Relaxed structures from a DFT study of Zn on In's site in InGaZnO4 (P2/m)

They can include metastable forms and reference structures, such as a clean host or a free molecule. Learned potentials proposed many of the starting structures, and made any amorphous part.

A periodic cell (Ga24In23O96Zn25, charge -1), relaxed in DD-r2SCAN (24.7% exact exchange):
168
Lattice="-9.4467 3.2725 -8.5453 -1.9887 -9.8174 8.5453 -7.7065 6.545 8.5453" pbc="T T T"
O -11.382 4.907 -5.388
O -8.551 3.282 -5.27
In -10.455 0.004 -4.275
In -7.581 1.647 -4.274
In -10.442 3.272 -4.272
O -6.613 0.008 -3.276
O -12.332 3.262 -3.275
O -9.511 -1.631 -3.159
O -9.502 1.637 -3.156
Zn -12.373 0.001 -1.296
Zn -6.654 0.003 -1.297
Zn -12.372 3.268 -1.304
Zn -6.651 3.278 -1.301
Zn -12.369 6.541 -1.305
Ga -9.5 -1.634 -1.225
Ga -9.501 1.637 -1.227
Ga -3.784 1.641 -1.232
Ga -9.492 4.909 -1.232
Ga -15.218 8.179 -1.232
O -10.408 -3.272 -1.038
O -10.405 0.004 -1.027
O -4.682 0.003 -1.034
O -10.401 3.275 -1.027
O -7.672 -1.629 -0.95
O -13.388 1.636 -0.901
O -7.671 1.643 -0.922
O -13.386 4.906 -0.919
O -9.484 -4.909 0.902
O -9.481 -1.64 0.906
O -3.775 -1.647 0.913
O -9.486 1.635 0.926
O -3.766 1.629 0.923
O -15.202 4.916 0.929
O -9.486 4.908 0.925
O -15.204 8.184 0.92
O -12.468 -3.277 1.028
O -6.756 -3.273 0.977
O -12.465 -0.001 1.039
O -6.751 -0.002 1.01
O -1.036 -0.002 1.028
O -12.467 3.277 1.037
O -6.754 3.27 1.035
O -12.47 6.547 1.029
Ga -13.372 -1.638 1.226
Ga -1.945 -1.637 1.233
Ga -13.372 1.637 1.231
Ga -7.653 1.631 1.232
Ga -13.372 4.91 1.233
Zn -10.501 -6.54 1.305
Ga -7.653 -4.904 1.252
Zn -10.499 -3.274 1.297
Ga -7.651 -1.643 1.257
Zn -10.497 -0.007 1.308
Zn -4.786 -0.005 1.302
Zn -10.5 3.272 1.306
Zn -16.221 6.549 1.306
Zn -4.806 -3.272 1.356
O -7.656 -4.912 3.142
O -7.652 -1.635 3.147
O -13.362 -1.642 3.16
O -1.949 -1.635 3.157
O -13.362 1.635 3.164
O -7.65 1.623 3.159
O -13.372 4.914 3.161
O -7.658 4.9 3.16
O -13.371 8.193 3.153
O -10.542 -3.275 3.265
O -4.873 -3.269 3.298
O -10.529 -0.014 3.279
O -4.823 0.003 3.269
O -16.266 3.279 3.28
O -10.54 3.268 3.28
O -4.824 3.264 3.277
O -10.542 6.547 3.273
O -16.264 6.551 3.278
In -6.714 -6.494 4.27
In -9.527 -4.889 4.261
In -3.903 -4.884 4.281
In -12.417 -3.277 4.275
Zn -6.713 -3.273 4.273
In -9.522 -1.661 4.265
In -3.899 -1.657 4.285
In -15.285 -1.64 4.263
In -6.711 -0.052 4.276
In -12.416 -0.009 4.276
In -15.289 1.636 4.273
In -9.564 1.625 4.274
In -3.856 1.626 4.275
In -12.429 3.273 4.283
In -6.712 3.257 4.274
In -15.294 4.913 4.283
In -9.572 4.909 4.273
In -12.431 6.56 4.272
O -8.553 -3.276 5.248
O -8.603 -6.548 5.277
O -2.897 -6.531 5.267
O -14.315 -3.279 5.268
O -2.884 -3.271 5.281
O -14.312 -0.007 5.266
O -8.599 0.001 5.282
O -14.321 3.273 5.27
O -8.601 3.27 5.273
O -5.775 -8.169 5.387
O -11.477 -4.911 5.39
O -5.774 -4.91 5.399
O -11.47 -1.645 5.391
O -5.77 -1.634 5.404
O -17.217 1.637 5.382
O -11.48 1.632 5.39
O -5.773 1.624 5.393
O -11.486 4.917 5.386
Zn -2.929 -6.539 7.238
Zn -8.619 -3.274 7.19
Zn -14.358 -0.002 7.244
Zn -8.64 -0.004 7.248
Zn -8.643 3.27 7.246
Zn -8.643 6.545 7.24
Ga -5.775 -4.903 7.29
Ga -11.478 -1.64 7.315
Ga -5.773 -1.641 7.295
Ga -17.207 1.635 7.315
Ga -11.49 1.64 7.323
Ga -5.772 1.631 7.318
Zn -14.363 3.272 7.258
Ga -11.491 4.906 7.322
O -6.675 -6.543 7.536
O -12.389 -3.275 7.517
O -18.112 -0.004 7.51
O -12.385 -0.004 7.51
O -6.675 -0.001 7.542
O -12.39 3.273 7.489
O -6.674 3.27 7.517
O -3.94 -8.18 7.62
O -9.65 -4.899 7.633
O -3.944 -4.905 7.64
O -6.67 -3.272 7.57
O -15.377 -1.644 7.618
O -9.647 -1.648 7.633
O -15.379 1.628 7.595
O -9.657 1.635 7.629
O -9.658 4.909 7.621
O -5.754 -4.917 9.496
O -11.475 -1.635 9.462
O -5.753 -1.628 9.496
O -11.485 1.648 9.458
O -8.743 -3.273 9.603
O -14.457 0.001 9.55
O -8.748 0.004 9.582
O -8.743 3.274 9.575
Ga -3.925 -8.182 9.774
Zn -6.771 -6.548 9.843
Ga -9.641 -4.907 9.77
Zn -12.49 -3.271 9.845
Zn -6.769 -3.272 9.833
Ga -15.36 -1.631 9.774
Ga -9.642 -1.64 9.769
Zn -12.492 0.004 9.843
Zn -6.774 0.002 9.848
Ga -9.654 1.639 9.777
O -9.652 -1.632 11.702
O -9.662 1.645 11.701
O -6.811 -3.273 11.821
O -12.533 -0.001 11.81
In -8.703 -3.273 12.808
In -11.568 -1.625 12.818
In -8.716 0.009 12.816
O -10.592 -3.269 13.812
O -7.76 -4.914 13.93

A periodic cell (Ga24In23O96Zn25, net moment 1 μB), relaxed in r2SCAN:
168
Lattice="-9.5138 3.2959 -8.5977 -2.0024 -9.8877 8.5977 -7.7605 6.5918 8.5977" pbc="T T T"
O -11.468 4.937 -5.426
O -8.614 3.299 -5.309
In -10.545 0.031 -4.312
In -7.64 1.651 -4.302
In -10.543 3.269 -4.315
O -6.66 0.002 -3.286
O -12.463 3.21 -3.307
O -9.581 -1.629 -3.172
O -9.561 1.649 -3.167
Zn -12.474 0.021 -1.333
Zn -6.693 -0.001 -1.307
Zn -12.474 3.272 -1.336
Zn -6.701 3.293 -1.306
Zn -12.459 6.586 -1.308
Ga -9.572 -1.645 -1.233
Ga -9.571 1.646 -1.234
Ga -3.812 1.647 -1.236
Ga -9.576 4.94 -1.236
Ga -15.324 8.239 -1.231
O -10.481 -3.296 -1.029
O -10.504 0.002 -1.033
O -4.723 0.002 -1.032
O -10.503 3.29 -1.034
O -7.72 -1.646 -0.919
O -13.493 1.647 -0.886
O -7.721 1.642 -0.917
O -13.47 4.928 -0.938
O -9.548 -4.938 0.928
O -9.554 -1.642 0.919
O -3.782 -1.647 0.887
O -9.555 1.645 0.92
O -3.803 1.634 0.937
O -15.306 4.947 0.923
O -9.563 4.936 0.92
O -15.313 8.241 0.921
O -12.553 -3.295 1.026
O -6.772 -3.291 1.036
O -12.553 -0.003 1.033
O -6.772 -0.002 1.035
O -1.03 0.007 1.012
O -12.552 3.295 1.033
O -6.795 3.295 1.03
O -12.553 6.588 1.025
Ga -7.7 -4.94 1.237
Ga -13.463 -1.648 1.237
Ga -7.704 -1.647 1.235
Ga -13.478 1.647 1.224
Ga -7.703 1.645 1.234
Ga -13.462 4.94 1.235
Zn -10.572 -6.588 1.309
Zn -10.575 -3.294 1.307
Zn -4.802 -3.273 1.338
Ga -1.94 -1.646 1.251
Zn -10.582 0.001 1.308
Zn -4.801 -0.021 1.335
Zn -10.582 3.291 1.311
Zn -16.332 6.592 1.309
O -7.694 -4.927 3.177
O -13.468 -1.654 3.178
O -7.715 -1.649 3.168
O -1.936 -1.646 3.158
O -13.467 1.647 3.173
O -7.695 1.628 3.173
O -13.467 4.945 3.176
O -7.712 4.938 3.175
O -13.466 8.242 3.171
O -10.619 -3.296 3.288
O -4.813 -3.211 3.309
O -4.811 -0.088 3.307
O -10.615 -0.003 3.287
O -16.378 3.303 3.289
O -10.61 3.293 3.29
O -4.854 3.27 3.29
O -16.378 6.595 3.288
O -10.612 6.597 3.29
In -6.757 -6.582 4.295
In -9.639 -4.944 4.299
In -3.881 -4.9 4.301
In -12.521 -3.307 4.304
In -6.733 -3.269 4.316
In -15.399 -1.664 4.301
In -9.636 -1.651 4.303
Zn -3.882 -1.648 4.301
In -12.52 -0.003 4.3
In -6.731 -0.031 4.314
In -15.399 1.645 4.289
In -9.63 1.641 4.299
In -3.88 1.604 4.298
In -12.518 3.296 4.299
In -6.757 3.284 4.299
In -9.637 4.946 4.31
In -15.406 4.95 4.299
In -12.517 6.594 4.299
O -8.659 -6.592 5.311
O -2.907 -6.567 5.309
O -14.425 -3.321 5.308
O -8.662 -3.3 5.311
O -2.951 -3.208 5.293
O -14.424 -0.005 5.309
O -8.659 -0.004 5.311
O -14.426 3.298 5.309
O -8.658 3.289 5.31
O -5.81 -8.234 5.421
O -11.584 -4.961 5.422
O -5.808 -4.937 5.427
O -11.571 -1.651 5.428
O -5.827 -1.65 5.442
O -11.569 1.646 5.423
O -5.806 1.635 5.423
O -17.324 1.653 5.424
O -11.569 4.944 5.426
Zn -2.945 -6.586 7.289
Zn -8.706 -3.3 7.29
Ga -5.822 -1.65 7.348
Zn -14.46 0.002 7.291
Zn -8.704 0 7.29
Zn -14.454 3.3 7.288
Zn -8.699 3.292 7.297
Zn -8.698 6.598 7.296
Ga -5.812 -4.943 7.37
Ga -11.571 -1.647 7.37
Ga -5.809 1.642 7.367
Ga -17.322 1.651 7.366
Ga -11.574 1.651 7.363
Ga -11.558 4.944 7.375
O -6.725 -6.593 7.573
O -12.484 -3.296 7.568
O -6.732 -3.303 7.588
O -18.233 0.003 7.564
O -12.483 0.003 7.574
O -6.731 0.003 7.586
O -12.485 3.297 7.565
O -6.718 3.292 7.562
O -3.97 -8.231 7.673
O -9.73 -4.95 7.671
O -3.958 -4.93 7.662
O -15.476 -1.65 7.671
O -9.723 -1.649 7.678
O -9.73 1.644 7.676
O -15.473 1.655 7.679
O -9.708 4.945 7.653
O -5.794 -4.953 9.523
O -11.562 -1.646 9.525
O -5.815 -1.65 9.543
O -11.566 1.664 9.536
O -8.806 -3.3 9.632
O -14.554 0 9.629
O -8.804 0.004 9.634
O -8.791 3.292 9.611
Ga -3.953 -8.242 9.827
Ga -9.717 -4.947 9.83
Ga -15.468 -1.649 9.826
Ga -9.712 -1.647 9.83
Ga -9.713 1.653 9.829
Zn -6.819 -6.598 9.907
Zn -12.578 -3.298 9.906
Zn -6.824 -3.302 9.9
Zn -12.577 0.006 9.907
Zn -6.824 0.003 9.899
O -9.712 -1.642 11.773
O -9.716 1.661 11.773
O -6.862 -3.309 11.886
O -12.613 0.025 11.888
In -8.762 -3.296 12.897
In -11.64 -1.633 12.895
In -8.765 0.011 12.897
O -10.663 -3.283 13.908
O -7.813 -4.95 14.021

A periodic cell (Ga24In23O96Zn25, charge -1), relaxed in r2SCAN:
168
Lattice="-9.5138 3.2959 -8.5977 -2.0024 -9.8877 8.5977 -7.7605 6.5918 8.5977" pbc="T T T"
O -11.463 4.943 -5.424
O -8.611 3.306 -5.308
In -10.529 0.004 -4.302
In -7.635 1.658 -4.3
In -10.516 3.296 -4.298
O -6.66 0.008 -3.289
O -12.42 3.285 -3.288
O -9.577 -1.642 -3.175
O -9.568 1.649 -3.173
Zn -12.461 0.002 -1.301
Zn -6.702 0.003 -1.302
Zn -12.46 3.291 -1.31
Zn -6.699 3.302 -1.306
Zn -12.457 6.588 -1.31
Ga -9.568 -1.646 -1.228
Ga -9.569 1.649 -1.231
Ga -3.812 1.652 -1.235
Ga -9.56 4.945 -1.235
Ga -15.327 8.238 -1.235
O -10.486 -3.295 -1.039
O -7.724 -1.64 -0.95
O -10.483 0.004 -1.027
O -4.721 0.002 -1.035
O -10.48 3.298 -1.028
O -13.48 1.648 -0.906
O -7.723 1.655 -0.925
O -13.478 4.941 -0.922
O -9.554 -4.944 0.907
O -9.551 -1.652 0.911
O -3.806 -1.66 0.917
O -9.556 1.647 0.929
O -3.795 1.64 0.926
O -9.555 4.943 0.927
O -15.312 4.951 0.931
O -15.314 8.242 0.923
O -12.551 -3.3 1.028
O -6.797 -3.297 0.975
O -12.548 -0.001 1.04
O -6.793 -0.002 1.011
O -1.037 -0.003 1.029
O -12.549 3.3 1.037
O -6.797 3.294 1.036
O -12.552 6.594 1.031
Ga -13.466 -1.65 1.229
Ga -1.958 -1.649 1.236
Ga -13.465 1.649 1.235
Ga -7.706 1.644 1.236
Ga -13.465 4.945 1.236
Zn -10.574 -6.587 1.311
Ga -7.705 -4.939 1.256
Zn -10.573 -3.298 1.302
Ga -7.703 -1.654 1.261
Zn -10.571 -0.007 1.313
Zn -4.819 -0.006 1.307
Zn -10.574 3.296 1.311
Zn -16.335 6.595 1.311
Zn -4.84 -3.295 1.365
O -7.706 -4.94 3.16
O -13.457 -1.654 3.176
O -7.702 -1.653 3.164
O -1.965 -1.646 3.173
O -13.457 1.647 3.181
O -7.704 1.634 3.175
O -13.467 4.949 3.178
O -7.712 4.934 3.176
O -13.465 8.252 3.17
O -10.616 -3.298 3.279
O -4.915 -3.292 3.316
O -10.602 -0.015 3.292
O -4.857 0.002 3.283
O -16.381 3.303 3.293
O -10.614 3.292 3.293
O -4.858 3.288 3.29
O -16.378 6.598 3.291
O -10.616 6.595 3.286
In -6.762 -6.539 4.296
In -9.593 -4.923 4.287
In -3.932 -4.918 4.308
In -12.505 -3.3 4.303
Zn -6.76 -3.296 4.299
In -15.393 -1.652 4.29
In -9.589 -1.674 4.291
In -3.927 -1.669 4.311
In -6.758 -0.053 4.302
In -12.503 -0.009 4.302
In -15.397 1.648 4.299
In -9.632 1.637 4.299
In -3.883 1.637 4.301
In -12.517 3.297 4.31
In -6.759 3.28 4.3
In -15.402 4.948 4.309
In -9.639 4.944 4.299
In -12.519 6.607 4.298
O -8.663 -6.594 5.316
O -2.918 -6.577 5.307
O -14.416 -3.302 5.307
O -8.605 -3.3 5.282
O -2.904 -3.294 5.319
O -14.414 -0.007 5.306
O -8.66 0.001 5.32
O -14.423 3.296 5.31
O -8.662 3.293 5.312
O -5.816 -8.226 5.423
O -11.556 -4.946 5.425
O -5.818 -4.939 5.434
O -11.549 -1.657 5.427
O -5.814 -1.652 5.439
O -17.337 1.649 5.418
O -11.56 1.643 5.425
O -5.813 1.635 5.429
O -11.566 4.953 5.422
Zn -8.68 -3.297 7.233
Zn -2.95 -6.585 7.286
Ga -5.817 -4.938 7.338
Ga -5.815 -1.653 7.343
Zn -14.46 -0.002 7.292
Zn -8.701 -0.004 7.295
Zn -14.465 3.296 7.307
Zn -8.704 3.294 7.294
Zn -8.704 6.592 7.288
Ga -11.56 -1.651 7.364
Ga -17.329 1.647 7.364
Ga -5.814 1.643 7.367
Ga -11.572 1.652 7.372
Ga -11.574 4.941 7.37
O -12.482 3.297 7.538
O -6.727 -6.59 7.588
O -12.482 -3.298 7.568
O -6.723 -3.295 7.623
O -18.245 -0.004 7.562
O -12.477 -0.003 7.561
O -6.728 -0.001 7.592
O -15.485 1.639 7.647
O -6.726 3.294 7.568
O -3.965 -8.239 7.67
O -9.714 -4.932 7.681
O -3.969 -4.94 7.688
O -15.482 -1.655 7.667
O -9.711 -1.661 7.682
O -9.722 1.646 7.679
O -9.723 4.944 7.672
O -5.796 -4.952 9.549
O -11.558 -1.646 9.517
O -5.796 -1.64 9.549
O -11.57 1.66 9.515
O -14.553 0 9.604
O -8.804 0.003 9.635
O -8.799 3.297 9.628
O -8.799 -3.297 9.658
Ga -3.951 -8.241 9.829
Ga -9.707 -4.941 9.826
Ga -9.708 -1.652 9.825
Ga -15.467 -1.643 9.83
Ga -9.721 1.651 9.833
Zn -6.818 -6.595 9.9
Zn -12.576 -3.294 9.902
Zn -6.815 -3.296 9.889
Zn -12.579 0.004 9.901
Zn -6.821 0.002 9.905
O -9.72 -1.643 11.771
O -9.731 1.656 11.77
O -6.858 -3.297 11.886
O -12.62 -0.001 11.876
In -8.764 -3.297 12.886
In -11.649 -1.637 12.897
In -8.777 0.009 12.894
O -10.666 -3.292 13.903
O -7.813 -4.949 14.019

A periodic cell (Ga24In23O96Zn25, charge +1, net moment 2 μB), relaxed in HSEsol:
168
Lattice="-9.4319 3.2695 -8.5301 -1.9852 -9.8084 8.5301 -7.6937 6.5389 8.5301" pbc="T T T"
O -11.37 4.913 -5.372
O -8.542 3.274 -5.263
In -10.452 0.017 -4.283
In -7.581 1.636 -4.274
In -10.453 3.251 -4.292
O -6.599 -0.001 -3.276
O -12.412 3.223 -3.33
O -9.496 1.633 -3.153
O -9.487 -1.62 -3.143
Zn -12.372 0.007 -1.327
Zn -6.639 -0.004 -1.329
Zn -12.376 3.254 -1.331
Zn -6.649 3.258 -1.296
Zn -12.35 6.546 -1.29
Ga -9.481 -1.63 -1.214
Ga -9.495 1.628 -1.227
Ga -3.776 1.642 -1.245
Ga -9.499 4.895 -1.23
Ga -15.196 8.175 -1.217
O -10.421 -0.004 -1.054
O -10.426 3.258 -1.064
O -10.381 -3.265 -1.012
O -4.682 0.003 -0.981
O -7.634 -1.631 -0.875
O -13.364 1.631 -0.914
O -7.654 1.607 -0.899
O -13.354 4.896 -0.941
O -9.461 -4.894 0.93
O -9.462 -1.618 0.92
O -3.751 -1.631 0.919
O -9.477 1.63 0.904
O -15.182 4.896 0.899
O -9.485 4.884 0.901
O -15.188 8.17 0.91
O -12.444 -3.263 1.022
O -12.447 -0.001 1.021
O -1.025 0.007 1.026
O -3.773 1.637 0.956
O -12.449 3.264 1.02
O -6.738 3.267 1.022
O -12.449 6.534 1.017
O -6.688 -3.26 1.104
O -6.69 0.003 1.095
Ga -7.629 -4.903 1.245
Zn -4.747 -3.258 1.239
Ga -13.349 -1.63 1.229
Zn -4.749 -0.004 1.237
Ga -13.359 1.631 1.213
Ga -7.641 1.638 1.234
Ga -13.35 4.898 1.211
Zn -10.477 -6.534 1.3
Zn -10.479 -3.26 1.307
Ga -7.631 -1.628 1.251
Ga -1.915 -1.634 1.259
Zn -10.496 0.003 1.312
Zn -10.497 3.26 1.304
Zn -16.189 6.532 1.297
O -13.356 1.633 3.147
O -13.357 4.904 3.141
O -13.357 8.174 3.145
O -7.628 -4.889 3.171
O -13.357 -1.632 3.156
O -7.639 -1.632 3.172
O -1.929 -1.637 3.156
O -7.633 1.62 3.161
O -7.649 4.902 3.151
O -10.525 -3.264 3.274
O -4.744 -3.218 3.258
O -4.741 -0.055 3.257
O -10.526 0.003 3.277
O -16.233 3.27 3.269
O -10.521 3.266 3.271
O -4.819 3.276 3.268
O -16.24 6.539 3.265
O -10.523 6.528 3.264
In -12.415 3.271 4.241
In -12.415 6.537 4.238
In -6.708 -6.542 4.263
In -9.565 -4.907 4.274
In -3.836 -4.939 4.272
In -12.408 -3.265 4.273
In -6.701 -3.256 4.304
In -15.266 -1.624 4.276
In -9.563 -1.634 4.283
Zn -3.83 -1.639 4.284
In -12.415 0.002 4.266
In -6.697 -0.017 4.301
In -15.264 1.637 4.261
In -9.554 1.632 4.272
In -3.84 1.668 4.263
In -6.706 3.271 4.269
In -15.274 4.91 4.253
In -9.554 4.9 4.272
O -2.974 -3.226 5.205
O -2.872 -6.556 5.274
O -8.591 -6.548 5.266
O -14.295 -3.26 5.269
O -8.601 -3.273 5.273
O -5.733 -1.639 5.341
O -14.296 0.012 5.274
O -8.595 0.001 5.276
O -14.292 3.281 5.257
O -8.591 3.265 5.27
O -5.765 -8.187 5.373
O -11.496 -4.922 5.371
O -5.748 -4.901 5.362
O -11.476 -1.627 5.389
O -17.163 1.635 5.393
O -11.48 1.647 5.381
O -5.748 1.624 5.356
O -11.483 4.903 5.383
Zn -2.912 -6.543 7.246
Zn -8.635 -3.278 7.243
Zn -14.335 0.013 7.241
Zn -8.63 -0.002 7.246
Zn -14.331 3.281 7.204
Zn -8.628 3.266 7.243
Zn -8.623 6.543 7.243
Ga -5.757 -4.902 7.304
Ga -11.471 -1.636 7.318
Ga -5.758 -1.639 7.269
Ga -17.166 1.641 7.323
Ga -11.472 1.63 7.291
Ga -5.759 1.629 7.299
Ga -11.456 4.906 7.293
O -6.664 -6.541 7.502
O -12.376 -3.272 7.506
O -6.665 -3.269 7.474
O -18.077 0.009 7.514
O -12.372 0.007 7.529
O -6.662 -0.006 7.474
O -6.663 3.263 7.49
O -3.941 -8.172 7.63
O -9.65 -4.919 7.607
O -3.922 -4.9 7.591
O -15.344 -1.624 7.618
O -9.639 -1.637 7.623
O -9.653 1.633 7.632
O -15.326 1.665 7.648
O -12.374 3.27 7.557
O -9.635 4.905 7.617
O -5.748 -4.899 9.43
O -5.759 -1.639 9.438
O -8.722 -3.28 9.548
O -11.459 -1.643 9.454
O -11.463 1.64 9.501
O -14.429 0 9.566
O -8.718 -0.001 9.556
O -8.718 3.265 9.553
Ga -9.636 -4.909 9.75
Ga -15.338 -1.636 9.745
Ga -3.914 -8.169 9.758
Zn -6.766 -6.523 9.829
Zn -12.471 -3.282 9.823
Zn -6.762 -3.268 9.831
Ga -9.623 -1.64 9.754
Zn -12.471 -0.012 9.831
Zn -6.758 -0.007 9.829
Ga -9.62 1.632 9.765
O -9.621 -1.637 11.686
O -9.624 1.626 11.698
O -6.802 -3.269 11.8
O -12.509 -0.006 11.804
In -8.686 -3.27 12.802
In -11.536 -1.647 12.79
In -8.677 -0.005 12.811
O -10.573 -3.273 13.801
O -7.747 -4.904 13.912

A periodic cell (Ga24In23O96Zn25, net moment 1 μB), relaxed in HSEsol:
168
Lattice="-9.4319 3.2695 -8.5301 -1.9852 -9.8084 8.5301 -7.6937 6.5389 8.5301" pbc="T T T"
O -11.374 4.892 -5.375
O -8.531 3.273 -5.267
In -10.444 0.033 -4.292
In -7.568 1.637 -4.271
In -10.443 3.239 -4.294
O -6.601 0.003 -3.27
O -12.365 3.158 -3.304
O -9.501 -1.611 -3.155
O -9.476 1.635 -3.154
Zn -12.371 0.026 -1.324
Zn -6.635 -0.001 -1.303
Zn -12.37 3.236 -1.325
Zn -6.644 3.264 -1.3
Zn -12.351 6.53 -1.296
Ga -9.491 -1.628 -1.225
Ga -9.49 1.632 -1.229
Ga -3.78 1.634 -1.232
Ga -9.497 4.894 -1.228
Ga -15.19 8.173 -1.223
O -10.39 -3.266 -1.027
O -10.416 0.003 -1.041
O -4.679 0.004 -1.038
O -10.415 3.26 -1.042
O -7.654 -1.63 -0.911
O -13.382 1.631 -0.876
O -7.654 1.626 -0.91
O -13.35 4.881 -0.938
O -9.464 -4.894 0.919
O -9.473 -1.627 0.911
O -3.745 -1.632 0.877
O -9.473 1.63 0.912
O -3.773 1.617 0.935
O -15.171 4.906 0.911
O -9.484 4.892 0.91
O -15.181 8.175 0.908
O -12.447 -3.268 1.025
O -6.712 -3.26 1.043
O -12.448 -0.004 1.04
O -6.711 -0.003 1.042
O -1.017 0.012 1.006
O -12.446 3.265 1.037
O -6.737 3.266 1.028
O -12.446 6.533 1.016
Ga -7.63 -4.894 1.229
Ga -13.347 -1.634 1.233
Ga -7.637 -1.632 1.23
Ga -1.916 -1.632 1.231
Ga -13.364 1.632 1.22
Ga -7.636 1.627 1.226
Ga -13.343 4.897 1.23
Zn -10.475 -6.532 1.296
Zn -10.483 -3.264 1.301
Zn -4.757 -3.236 1.326
Zn -10.492 0.001 1.305
Zn -4.756 -0.026 1.326
Zn -10.491 3.26 1.307
Zn -16.187 6.538 1.297
O -1.905 -1.632 3.126
O -13.346 8.177 3.147
O -7.624 -4.881 3.159
O -13.356 -1.646 3.162
O -7.651 -1.636 3.155
O -13.355 1.633 3.155
O -7.626 1.611 3.156
O -13.349 4.907 3.155
O -7.646 4.898 3.155
O -10.53 -3.271 3.271
O -4.762 -3.159 3.305
O -4.761 -0.111 3.304
O -10.526 -0.004 3.272
O -4.813 3.239 3.271
O -16.238 3.277 3.268
O -10.519 3.266 3.274
O -16.229 6.542 3.263
O -10.519 6.545 3.269
In -6.699 -6.527 4.258
In -9.556 -4.904 4.266
In -3.848 -4.866 4.265
In -12.413 -3.281 4.273
In -6.684 -3.24 4.295
In -15.267 -1.651 4.271
In -9.559 -1.637 4.272
Zn -3.848 -1.635 4.266
In -12.414 -0.003 4.265
In -6.683 -0.033 4.293
In -15.267 1.633 4.256
In -9.55 1.628 4.267
In -3.848 1.596 4.266
In -12.41 3.269 4.266
In -6.701 3.257 4.266
In -15.271 4.911 4.265
In -9.553 4.906 4.275
In -12.407 6.542 4.266
O -2.934 -3.159 5.227
O -8.582 -6.538 5.261
O -2.882 -6.509 5.26
O -14.303 -3.301 5.263
O -8.596 -3.274 5.268
O -14.301 -0.006 5.263
O -8.591 -0.003 5.269
O -14.302 3.272 5.257
O -8.583 3.262 5.263
O -5.756 -8.163 5.37
O -11.488 -4.928 5.372
O -5.753 -4.893 5.376
O -11.475 -1.638 5.384
O -5.79 -1.637 5.406
O -17.175 1.641 5.376
O -11.471 1.631 5.376
O -5.752 1.616 5.373
O -11.465 4.906 5.376
Zn -2.919 -6.532 7.23
Zn -8.637 -3.277 7.235
Zn -14.336 0.005 7.231
Zn -8.634 0.001 7.234
Zn -14.329 3.278 7.225
Zn -8.622 3.264 7.236
Zn -8.621 6.548 7.234
Ga -5.76 -4.904 7.311
Ga -11.474 -1.635 7.313
Ga -5.78 -1.638 7.3
Ga -17.171 1.641 7.307
Ga -11.478 1.642 7.302
Ga -5.757 1.626 7.309
Ga -11.457 4.907 7.311
O -6.665 -6.541 7.506
O -12.375 -3.273 7.503
O -6.678 -3.282 7.525
O -18.072 0.006 7.499
O -12.374 0.005 7.515
O -6.677 0.005 7.524
O -12.375 3.274 7.495
O -6.656 3.263 7.494
O -3.936 -8.163 7.615
O -9.648 -4.915 7.612
O -3.922 -4.887 7.596
O -15.339 -1.636 7.611
O -9.64 -1.636 7.623
O -15.337 1.646 7.621
O -9.65 1.633 7.621
O -9.619 4.907 7.596
O -5.744 -4.916 9.446
O -11.467 -1.634 9.451
O -5.769 -1.638 9.466
O -11.471 1.658 9.469
O -8.712 3.264 9.537
O -8.734 -3.275 9.562
O -14.431 0.003 9.558
O -8.733 0.006 9.567
Ga -15.332 -1.635 9.748
Ga -3.92 -8.175 9.75
Zn -6.761 -6.547 9.831
Ga -9.635 -4.911 9.755
Zn -12.47 -3.275 9.831
Zn -6.768 -3.279 9.827
Ga -9.631 -1.634 9.754
Zn -12.469 0.008 9.827
Zn -6.767 0.005 9.825
Ga -9.632 1.643 9.752
O -9.629 -1.628 11.685
O -9.636 1.653 11.688
O -6.803 -3.284 11.8
O -12.503 0.031 11.798
In -8.687 -3.27 12.796
In -11.539 -1.618 12.791
In -8.688 0.012 12.795
O -10.571 -3.256 13.792
O -7.745 -4.912 13.906
